Relaxed structures from a DFT study of N on O's site in amorphous In-Ga-Zn oxide (In:Ga:Zn = 2:2:1)

They can include metastable forms and reference structures, such as a clean host or a free molecule. Learned potentials proposed many of the starting structures, and made any amorphous part.

A periodic cell (Ga28In28NO97Zn14, charge -1), relaxed in r2SCAN:
168
Lattice="13.0333 0 0 0 13.0333 0 0 0 13.0333" pbc="T T T"
O 0.558 0.297 0.106
Zn 0.61 2.298 0.068
O 11.357 2.506 0.112
O 1.785 6.332 0.219
In 7.127 2.657 0.344
O 8.132 11.34 0.309
Ga 4.549 0.11 0.429
O 10.469 5.484 0.445
O 5.438 9.755 0.535
In 11.723 12.293 0.457
O 2.149 3.437 0.69
Zn 3.435 10.287 0.743
O 6.397 0.784 0.827
Zn 12.857 9.358 1.16
In 8.543 5.852 1.379
O 3.335 1.101 1.54
Ga 3.073 6.292 1.545
Ga 6.797 10.807 1.46
O 11.918 7.676 1.651
O 4.171 4.832 1.814
In 5.685 8.053 1.826
O 10.617 0.367 1.925
Ga 11.366 2.099 1.948
O 7.517 3.953 1.918
O 3.635 7.976 1.877
O 12.852 11.127 1.853
Ga 3.404 2.999 1.988
O 5.329 11.9 1.977
In 1.448 0.205 2.054
O 0.164 2.024 2.209
O 7.441 9.21 2.259
O 2.618 11.258 2.276
O 6.635 6.339 2.449
Ga 5.828 4.644 2.69
O 5.247 2.607 2.763
O 10.303 3.279 2.838
O 12.643 5.043 2.814
In 6.255 0.596 2.947
Ga 0.193 6.889 2.935
O 1.026 8.844 2.86
O 9.663 6.277 3.047
O 1.971 6.282 3.063
O 8.017 11.64 3.124
Ga 1.07 10.688 3.3
Ga 9.393 12.887 3.254
O 8.166 1.223 3.373
Zn 8.48 3.072 3.45
Ga 10.918 4.947 3.369
Zn 10.649 7.907 3.362
O 2.648 3.257 3.715
Zn 2.809 8.375 3.684
O 4.871 9.308 3.722
Zn 0.516 3.466 3.807
Ga 8.247 9.909 3.79
In 4.111 11.248 3.804
O 10.056 9.623 3.867
O 0.806 12.488 3.924
O 12.23 7.407 4.434
O 5.2 4.686 4.487
Zn 4.398 2.715 4.578
O 5.242 12.798 4.557
In 2.878 5.249 4.659
O 10.51 12.609 4.726
O 2.321 10.347 4.806
Zn 12.46 0.333 4.877
O 12.514 2.256 4.943
O 7.964 3.915 5.075
O 10.845 4.906 5.229
O 3.474 7.252 5.223
In 5.647 8.16 5.214
Zn 11.007 10.662 5.165
O 7.39 9.461 5.347
O 0.803 4.88 5.434
Ga 6.549 4.852 5.793
O 6.736 6.655 6.032
In 12.306 6.218 6.09
O 5.011 2.099 6.207
Ga 9.428 4.248 6.179
O 12.659 10.209 6.211
In 5.822 0.232 6.53
Ga 1.471 10.552 6.473
O 3.124 4.504 6.572
Ga 12.016 2.419 6.687
In 9.834 0.019 6.84
O 7.836 0.698 6.756
O 11.898 0.516 6.936
O 9.857 10.907 6.877
O 10.237 2.772 7.094
O 4.248 11.998 7.077
O 10.09 8.238 7.249
O 5.098 8.44 7.201
In 8.3 9.41 7.234
Ga 1.384 4.601 7.253
In 2.954 7.548 7.269
O 1.404 12.141 7.404
O 5.881 4.585 7.525
N 8.692 5.144 7.624
O 1.094 6.513 7.586
O 2.544 9.546 7.62
In 4.089 3.133 7.751
O 0.106 3.311 7.833
In 11.43 9.748 7.888
O 11.518 5.966 8
In 4.664 10.233 8.085
Ga 2.919 12.914 8.06
O 2.676 1.665 8.199
Ga 9.626 6.679 8.185
In 6.157 6.766 8.151
O 6.851 10.535 8.301
Zn 12.866 12.704 8.453
Ga 7.762 1.13 8.617
O 5.995 0.623 8.744
O 7.917 7.781 8.721
O 4.094 6.651 8.817
O 9.39 0.384 8.925
In 9.727 3.918 9.011
O 2.17 4.307 9.024
Ga 6.58 4.06 9.186
O 7.896 2.825 9.34
O 11.757 11.309 9.278
O 12.251 8.659 9.44
In 12.778 6.696 9.508
In 1.149 2.542 9.6
O 4.992 3.239 9.598
O 3.518 12.374 9.774
Ga 2.986 5.709 9.878
O 0.333 0.713 9.959
O 9.823 6.013 9.997
O 4.699 9.817 10.103
Ga 7.282 10.44 10.089
Zn 10.194 12.153 10.095
O 6.52 5.672 10.171
O 9.122 10.546 10.329
Ga 5.218 12.963 10.273
O 1.687 6.933 10.418
O 10.659 3.072 10.618
Zn 3.057 10.515 10.821
In 8.378 7.1 10.934
In 12.521 10.067 10.928
O 1.262 11.041 10.874
O 6.609 11.947 10.956
O 2.317 1.946 11.323
O 7.236 8.917 11.272
In 4.139 2.847 11.411
In 1.782 12.969 11.372
O 3.395 4.871 11.463
O 12.221 6.293 11.545
O 0.414 3.768 11.636
O 5.009 0.988 11.771
Ga 10.248 1.719 11.817
In 5.173 8.692 11.759
O 10.688 13.014 11.774
In 11.451 4.415 12.005
Ga 5.988 5.517 12.025
Ga 1.692 7.783 12.065
O 8.455 1.634 12.221
O 3.05 9.015 12.237
In 9.251 9.95 12.334
Ga 1.811 4.678 12.42
O 0.134 8.642 12.419
Zn 7.595 12.916 12.362
O 5.695 3.775 12.482
O 7.736 5.849 12.531
O 9.732 7.975 12.457
O 11.264 10.475 12.594
O 3.425 11.93 12.6
O 5.119 6.915 12.774
Ga 11.315 7.125 12.967

A periodic cell (Ga28In28NO97Zn14, charge -1), relaxed in HSE06:
168
Lattice="13.0333 0 0 0 13.0333 0 0 0 13.0333" pbc="T T T"
O 0.565 0.318 0.118
Zn 0.558 2.323 0.124
O 11.335 2.524 0.143
O 1.815 6.308 0.196
In 7.101 2.637 0.311
O 8.111 11.301 0.316
Ga 4.545 0.148 0.418
O 10.472 5.488 0.425
O 5.435 9.736 0.537
In 11.744 12.294 0.461
O 2.109 3.442 0.723
Zn 3.463 10.338 0.735
O 6.372 0.783 0.831
Zn 12.904 9.332 1.176
In 8.553 5.784 1.362
O 3.323 1.108 1.541
Ga 6.784 10.782 1.483
Ga 3.051 6.235 1.561
O 11.937 7.657 1.65
In 5.713 7.979 1.735
O 4.173 4.787 1.777
O 12.864 11.114 1.837
O 10.615 0.348 1.932
O 7.513 3.897 1.897
O 3.697 7.87 1.918
Ga 11.34 2.087 1.97
Ga 3.384 2.993 1.995
O 5.334 11.892 1.988
In 1.445 0.212 2.055
O 0.134 2.01 2.23
O 7.384 9.184 2.296
O 2.626 11.283 2.28
O 6.653 6.282 2.377
Ga 5.823 4.611 2.66
O 5.237 2.585 2.774
O 12.612 5.022 2.844
In 6.234 0.591 2.947
O 10.286 3.258 2.876
Ga 0.175 6.854 2.946
O 1.054 8.854 2.871
O 9.659 6.252 3.021
O 1.944 6.249 3.06
O 8.035 11.601 3.113
Ga 1.083 10.702 3.296
Ga 9.385 12.863 3.257
O 8.145 1.185 3.38
Ga 10.894 4.927 3.403
Zn 10.648 7.877 3.36
Zn 8.454 3.036 3.466
O 2.64 3.271 3.72
Zn 2.836 8.376 3.673
Zn 0.505 3.456 3.825
O 4.795 9.325 3.763
Ga 8.237 9.884 3.798
In 4.099 11.264 3.819
O 10.037 9.581 3.886
O 0.776 12.502 3.896
O 12.232 7.392 4.441
O 5.199 4.694 4.453
Zn 4.389 2.736 4.584
O 5.245 12.793 4.564
In 2.848 5.258 4.675
O 10.499 12.587 4.731
O 2.299 10.407 4.816
Zn 12.438 0.343 4.875
O 12.499 2.261 4.971
O 7.967 3.934 5.08
O 3.44 7.239 5.24
In 5.625 8.198 5.215
Zn 10.99 10.634 5.173
O 10.811 4.939 5.255
O 7.379 9.469 5.358
O 0.79 4.889 5.452
Ga 6.54 4.886 5.75
O 6.714 6.684 5.996
In 12.302 6.212 6.099
O 5.027 2.098 6.198
Ga 9.409 4.263 6.21
O 12.649 10.214 6.236
In 5.828 0.24 6.531
O 3.105 4.448 6.548
Ga 1.461 10.569 6.48
Ga 12.008 2.416 6.714
O 7.843 0.681 6.752
In 9.824 13.007 6.849
O 11.866 0.519 6.949
O 9.849 10.888 6.886
O 10.255 2.828 7.139
O 4.271 12.005 7.104
O 5.083 8.452 7.194
In 8.29 9.403 7.233
Ga 1.386 4.598 7.261
In 2.937 7.569 7.271
O 10.085 8.254 7.282
O 1.413 12.154 7.412
O 5.879 4.621 7.477
O 1.104 6.508 7.595
O 2.543 9.558 7.607
In 4.114 3.134 7.73
N 8.671 5.147 7.662
O 0.124 3.297 7.839
In 11.428 9.751 7.905
O 11.525 5.993 8.005
In 6.144 6.784 8.124
In 4.67 10.235 8.088
Ga 2.93 12.915 8.07
O 2.714 1.668 8.196
Ga 9.61 6.691 8.192
O 6.854 10.521 8.313
Zn 12.868 12.709 8.457
Ga 7.776 1.134 8.607
O 6.018 0.612 8.746
O 7.893 7.789 8.691
O 4.084 6.65 8.789
O 9.385 0.359 8.914
In 9.733 3.939 9.031
O 2.177 4.312 9.021
Ga 6.637 4.101 9.107
O 7.912 2.829 9.312
O 11.765 11.308 9.284
O 12.286 8.682 9.441
O 5.047 3.269 9.542
In 12.78 6.72 9.509
In 1.192 2.537 9.581
O 3.522 12.39 9.784
O 0.367 0.729 9.95
Ga 2.981 5.72 9.866
O 9.819 6.056 9.992
O 6.541 5.683 10.135
O 4.648 9.804 10.088
Ga 7.304 10.45 10.089
Zn 10.222 12.175 10.116
Ga 5.226 12.963 10.269
O 1.689 6.939 10.421
O 9.128 10.577 10.358
O 10.62 3.104 10.66
Zn 3.04 10.535 10.834
In 8.384 7.124 10.936
In 12.546 10.074 10.934
O 1.256 11.082 10.925
O 6.592 11.93 10.963
O 7.232 8.919 11.245
O 2.366 1.971 11.292
In 4.189 2.861 11.331
O 3.398 4.857 11.437
In 1.786 13.011 11.382
O 12.21 6.298 11.532
O 0.411 3.757 11.656
In 5.174 8.723 11.738
O 10.72 0.014 11.789
O 5.032 1.01 11.755
Ga 10.236 1.736 11.849
In 11.472 4.421 12.015
Ga 6.031 5.52 11.979
Ga 1.71 7.778 12.072
O 8.447 1.606 12.239
O 3.056 9.023 12.258
In 9.278 9.967 12.338
O 5.718 3.784 12.438
Ga 1.835 4.642 12.409
O 9.745 8 12.449
O 0.155 8.645 12.42
Zn 7.577 12.887 12.379
O 7.766 5.85 12.51
O 11.276 10.504 12.568
O 3.437 11.967 12.596
O 5.18 6.936 12.715
Ga 11.313 7.127 12.961
